Relaxed structures: P63/mmc Ru(0001) on P6/mmm YCu5(0001)

13 cells of Ru(0001) on 4 of YCu5(0001), with [2-750] along [11-20]; the film is strained by +2.6% and +2.6% in the plane and −1.2% along its normal. The learned potential PET-MAD placed the film on the substrate, for up to three pairs of terminations. DFT then relaxed up to 6 Å on each side of the interface, with the rest of the substrate held and the rest of the film rigid, and the same atoms of each slab alone.

The interface (Cu60Ru78Y12), relaxed in r2SCAN+rVV10:
150
Lattice="9.9897 0 0 -4.9949 8.6514 0 0 0 35.84" pbc="T T F"
Cu 2.493 0.002 6.634
Cu 7.488 0.002 6.634
Cu 1.243 2.161 6.632
Cu 3.744 2.163 6.634
Cu 6.238 2.161 6.632
Cu 8.739 2.163 6.634
Cu -0.004 4.327 6.634
Cu 4.991 4.327 6.634
Cu -1.254 6.487 6.632
Cu 1.246 6.488 6.634
Cu 3.741 6.487 6.632
Cu 6.241 6.488 6.634
Y 4.994 0 8.505
Y 9.989 0 8.505
Y -2.498 4.326 8.505
Y 2.497 4.326 8.505
Cu 2.496 1.444 8.578
Cu 7.491 1.444 8.578
Cu 0.001 2.885 8.578
Cu 4.996 2.885 8.578
Cu -0.002 5.77 8.578
Cu 4.993 5.77 8.578
Cu -2.496 7.211 8.578
Cu 2.499 7.211 8.578
Cu 2.494 0 10.561
Cu 7.489 0 10.561
Cu 1.248 2.163 10.563
Cu 3.745 2.162 10.561
Cu 6.242 2.163 10.563
Cu 8.74 2.162 10.561
Cu -0.003 4.326 10.561
Cu 4.992 4.326 10.561
Cu -1.25 6.489 10.563
Cu 1.248 6.487 10.561
Cu 3.745 6.489 10.563
Cu 6.243 6.487 10.561
Y 0.004 0.011 12.51
Y 2.509 4.328 12.515
Y 7.483 4.321 12.507
Y 0.001 8.637 12.507
Cu 7.476 1.432 12.58
Cu 2.506 1.45 12.568
Cu -0.012 2.905 12.565
Cu 4.991 2.865 12.575
Cu 0.014 5.745 12.567
Cu 5.002 5.782 12.576
Cu -2.504 7.2 12.573
Cu 2.518 7.213 12.581
Cu 1.197 2.145 14.531
Cu 4.999 4.32 14.548
Cu -1.186 6.51 14.531
Cu 2.504 0.006 14.553
Cu 3.705 2.205 14.599
Cu 6.249 2.196 14.594
Cu 8.729 2.153 14.559
Cu 0.003 4.325 14.62
Cu -3.697 6.443 14.604
Cu 3.753 6.443 14.601
Cu 1.274 6.491 14.566
Cu 2.513 8.643 14.602
Y 5.048 0.202 16.32
Y -2.39 4.327 16.349
Y 4.994 8.429 16.334
Y 2.383 4.327 16.379
Cu 2.272 1.448 16.585
Cu -2.239 7.232 16.582
Cu 7.552 1.422 16.671
Cu -0.089 2.627 16.681
Cu 4.985 3.047 16.679
Cu 5.007 5.575 16.685
Cu 0.083 6.026 16.692
Cu 2.476 7.205 16.685
Ru 5.637 1.968 18.837
Ru 8.309 2.626 18.833
Ru 3.735 3.971 18.847
Ru 1.698 5.987 18.84
Ru 4.37 6.648 18.837
Ru 2.504 8.633 18.837
Ru 0.215 0.725 18.876
Ru 2.965 1.308 18.882
Ru 0.992 3.267 18.856
Ru 6.303 4.626 18.853
Ru -0.963 5.29 18.855
Ru -2.924 7.276 18.889
Ru -0.225 7.884 18.864
Ru 5.964 0.404 20.884
Ru 8.645 1.088 20.902
Ru 1.385 1.755 20.906
Ru 4.071 2.423 20.894
Ru 6.747 3.075 20.892
Ru -0.557 3.745 20.891
Ru 2.132 4.42 20.879
Ru 4.8 5.105 20.911
Ru -2.498 5.736 20.892
Ru 0.196 6.394 20.921
Ru 2.878 7.079 20.9
Ru -4.44 7.745 20.892
Ru -1.728 8.399 20.897
Ru 0.212 0.639 22.98
Ru 2.913 1.303 22.982
Ru 5.597 1.962 22.978
Ru 8.282 2.64 22.98
Ru 0.988 3.307 22.978
Ru 3.668 3.965 22.978
Ru 6.357 4.63 22.975
Ru -0.946 5.286 22.981
Ru 1.749 5.96 22.983
Ru 4.429 6.631 22.986
Ru -2.874 7.29 22.989
Ru -0.177 7.958 22.981
Ru 2.513 8.623 22.983
Ru 5.965 0.425 25.096
Ru 8.654 1.091 25.096
Ru 1.354 1.756 25.096
Ru 4.044 2.422 25.096
Ru 6.733 3.087 25.096
Ru -0.567 3.753 25.096
Ru 2.123 4.418 25.096
Ru 4.812 5.084 25.096
Ru -2.488 5.749 25.096
Ru 0.201 6.415 25.096
Ru 2.891 7.08 25.096
Ru -4.409 7.746 25.096
Ru -1.72 8.411 25.096
Ru 0.201 0.649 27.221
Ru 2.891 1.314 27.221
Ru 5.58 1.98 27.221
Ru 8.27 2.645 27.221
Ru 0.969 3.311 27.221
Ru 3.659 3.976 27.221
Ru 6.349 4.642 27.221
Ru -0.952 5.307 27.221
Ru 1.738 5.973 27.221
Ru 4.428 6.638 27.221
Ru -2.873 7.304 27.221
Ru -0.183 7.969 27.221
Ru 2.506 8.635 27.221
Ru 5.965 0.426 29.243
Ru 8.655 1.092 29.243
Ru 1.355 1.757 29.243
Ru 4.044 2.423 29.243
Ru 6.734 3.088 29.243
Ru -0.566 3.754 29.243
Ru 2.123 4.419 29.243
Ru 4.813 5.085 29.243
Ru -2.487 5.75 29.243
Ru 0.202 6.416 29.243
Ru 2.892 7.081 29.243
Ru -4.408 7.747 29.243
Ru -1.719 8.412 29.243

The strained slab of P63/mmc Ru(0001) alone (Ru78), relaxed in r2SCAN+rVV10:
78
Lattice="9.9897 0 0 -4.9949 8.6514 0 0 0 24" pbc="T T F"
Ru 0.219 0.631 6.835
Ru 2.908 1.296 6.835
Ru 5.598 1.962 6.835
Ru 8.287 2.627 6.835
Ru 0.987 3.293 6.835
Ru 3.677 3.958 6.835
Ru 6.366 4.624 6.835
Ru -0.934 5.289 6.835
Ru 1.756 5.955 6.835
Ru 4.445 6.62 6.835
Ru -2.855 7.286 6.835
Ru -0.166 7.951 6.835
Ru 2.524 8.617 6.835
Ru 5.982 0.412 8.836
Ru 8.672 1.077 8.836
Ru 1.372 1.743 8.836
Ru 4.061 2.408 8.836
Ru 6.751 3.074 8.836
Ru -0.549 3.739 8.836
Ru 2.14 4.405 8.836
Ru 4.83 5.07 8.836
Ru -2.471 5.736 8.836
Ru 0.219 6.401 8.836
Ru 2.908 7.067 8.836
Ru -4.392 7.732 8.836
Ru -1.702 8.398 8.836
Ru 0.231 0.625 10.936
Ru 2.921 1.291 10.936
Ru 5.61 1.956 10.936
Ru 8.3 2.622 10.936
Ru 1 3.287 10.936
Ru 3.689 3.953 10.936
Ru 6.379 4.618 10.936
Ru -0.921 5.284 10.936
Ru 1.768 5.949 10.936
Ru 4.458 6.615 10.936
Ru -2.842 7.28 10.936
Ru -0.153 7.946 10.936
Ru 2.537 8.611 10.936
Ru 5.982 0.411 13.042
Ru 8.672 1.077 13.042
Ru 1.372 1.742 13.042
Ru 4.061 2.408 13.042
Ru 6.751 3.073 13.042
Ru -0.549 3.739 13.042
Ru 2.14 4.404 13.042
Ru 4.83 5.07 13.042
Ru -2.47 5.735 13.042
Ru 0.219 6.401 13.042
Ru 2.909 7.066 13.042
Ru -4.392 7.732 13.042
Ru -1.702 8.397 13.042
Ru 0.219 0.635 15.168
Ru 2.908 1.3 15.168
Ru 5.598 1.966 15.168
Ru 8.287 2.631 15.168
Ru 0.987 3.297 15.168
Ru 3.677 3.962 15.168
Ru 6.366 4.628 15.168
Ru -0.934 5.293 15.168
Ru 1.756 5.959 15.168
Ru 4.445 6.624 15.168
Ru -2.855 7.29 15.168
Ru -0.166 7.955 15.168
Ru 2.524 8.621 15.168
Ru 5.983 0.412 17.19
Ru 8.673 1.078 17.19
Ru 1.373 1.743 17.19
Ru 4.062 2.409 17.19
Ru 6.752 3.074 17.19
Ru -0.548 3.74 17.19
Ru 2.141 4.405 17.19
Ru 4.831 5.071 17.19
Ru -2.47 5.736 17.19
Ru 0.22 6.402 17.19
Ru 2.909 7.067 17.19
Ru -4.391 7.733 17.19
Ru -1.701 8.398 17.19

The interface (Cu60Ru78Y12), relaxed in r2SCAN+rVV10:
150
Lattice="9.9897 0 0 -4.9949 8.6514 0 0 0 35.84" pbc="T T F"
Cu 2.495 1.444 6.67
Cu 7.49 1.444 6.67
Cu 0 2.886 6.67
Cu 4.995 2.886 6.67
Cu -0.002 5.769 6.67
Cu 4.993 5.769 6.67
Cu -2.497 7.211 6.67
Cu 2.498 7.211 6.67
Y 4.992 0.001 6.899
Y 9.987 0.001 6.899
Y 2.494 4.327 6.899
Y 7.489 4.327 6.899
Cu 2.497 0 8.685
Cu 7.492 0 8.685
Cu -1.249 2.163 8.685
Cu 1.25 2.164 8.687
Cu 3.746 2.163 8.685
Cu 6.245 2.164 8.687
Cu 0 4.326 8.685
Cu 4.995 4.326 8.685
Cu -3.746 6.489 8.685
Cu -1.247 6.49 8.687
Cu 1.249 6.489 8.685
Cu 3.747 6.49 8.687
Y 0 0.001 10.736
Y 4.995 0.001 10.736
Cu 2.498 1.443 10.686
Cu 7.493 1.443 10.686
Cu 0 2.884 10.686
Cu 4.995 2.884 10.686
Y -2.498 4.327 10.736
Y 2.497 4.327 10.736
Cu 0.001 5.768 10.686
Cu 4.996 5.768 10.686
Cu -2.497 7.21 10.686
Cu 2.497 7.21 10.686
Cu 2.492 0.032 12.679
Cu -1.226 2.142 12.692
Cu 6.273 2.149 12.68
Cu 1.255 2.193 12.691
Cu 3.768 2.18 12.682
Cu -0.031 4.318 12.689
Cu 5.027 4.33 12.682
Cu -1.275 6.502 12.681
Cu 1.224 6.468 12.68
Cu 3.736 6.459 12.685
Cu 6.223 6.511 12.684
Cu 2.502 8.622 12.68
Cu 7.549 1.379 14.649
Cu 2.518 1.526 14.65
Cu 5.077 2.898 14.641
Cu -0.082 5.749 14.649
Cu 2.468 7.123 14.643
Cu -2.558 7.274 14.641
Cu -0.001 2.885 14.711
Cu 4.992 5.764 14.685
Y 4.993 0 14.902
Y 2.493 4.324 14.925
Y 7.491 4.324 14.903
Y 4.991 8.648 14.92
Cu 2.546 0.245 16.641
Cu 6.425 1.99 16.644
Cu 3.969 2.267 16.64
Cu 1.008 6.408 16.647
Cu -1.447 6.638 16.632
Cu 2.472 8.401 16.635
Cu 8.854 1.943 16.722
Cu 1.369 2.372 16.722
Cu -0.26 4.331 16.727
Cu 5.254 4.321 16.69
Cu 3.619 6.27 16.689
Cu -3.867 6.704 16.689
Ru 4.997 0.003 18.677
Ru 7.681 0.748 18.827
Ru 0.388 1.271 18.808
Ru 2.992 1.943 18.825
Ru 5.709 2.741 18.834
Ru -1.594 3.348 18.809
Ru 1.208 4.03 18.808
Ru 3.8 4.634 18.792
Ru 6.573 5.308 18.798
Ru -0.702 5.949 18.827
Ru 2.019 6.676 18.833
Ru 4.61 7.363 18.793
Ru -2.725 7.901 18.832
Ru 3.485 0.419 20.809
Ru 6.103 1.103 20.808
Ru 8.847 1.801 20.847
Ru 1.509 2.444 20.844
Ru 6.908 3.774 20.849
Ru -0.374 4.423 20.846
Ru 2.31 5.109 20.848
Ru 4.992 5.774 20.805
Ru 0.39 7.14 20.805
Ru -4.232 8.427 20.85
Ru 4.193 3.109 20.853
Ru -2.285 6.411 20.854
Ru 3.089 7.797 20.853
Ru 7.68 0.684 22.921
Ru 0.391 1.33 22.939
Ru 3.069 1.979 22.92
Ru 5.766 2.65 22.92
Ru -1.527 3.328 22.937
Ru 1.161 3.989 22.939
Ru 3.855 4.667 22.925
Ru 6.527 5.322 22.924
Ru -0.738 5.989 22.923
Ru 1.925 6.662 22.917
Ru 4.626 7.306 22.927
Ru -2.674 7.982 22.918
Ru 0.008 8.649 22.927
Ru 3.455 0.449 25.04
Ru 6.145 1.115 25.04
Ru 8.834 1.78 25.04
Ru 1.534 2.446 25.04
Ru 4.224 3.111 25.04
Ru 6.913 3.777 25.04
Ru -0.387 4.442 25.04
Ru 2.303 5.108 25.04
Ru 4.992 5.773 25.04
Ru -2.308 6.439 25.04
Ru 0.382 7.104 25.04
Ru 3.071 7.77 25.04
Ru -4.229 8.435 25.04
Ru 4.992 0.007 27.165
Ru 7.681 0.673 27.165
Ru 0.381 1.338 27.165
Ru 3.071 2.004 27.165
Ru 5.76 2.669 27.165
Ru -1.54 3.335 27.165
Ru 1.15 4 27.165
Ru 3.839 4.666 27.165
Ru 6.529 5.331 27.165
Ru -0.771 5.997 27.165
Ru 1.918 6.662 27.165
Ru 4.608 7.328 27.165
Ru -2.692 7.993 27.165
Ru 3.456 0.451 29.187
Ru 6.146 1.116 29.187
Ru 8.835 1.782 29.187
Ru 1.535 2.447 29.187
Ru 4.225 3.113 29.187
Ru 6.914 3.778 29.187
Ru -0.386 4.444 29.187
Ru 2.304 5.109 29.187
Ru 4.993 5.774 29.187
Ru -2.307 6.44 29.187
Ru 0.383 7.105 29.187
Ru 3.072 7.771 29.187
Ru -4.228 8.436 29.187
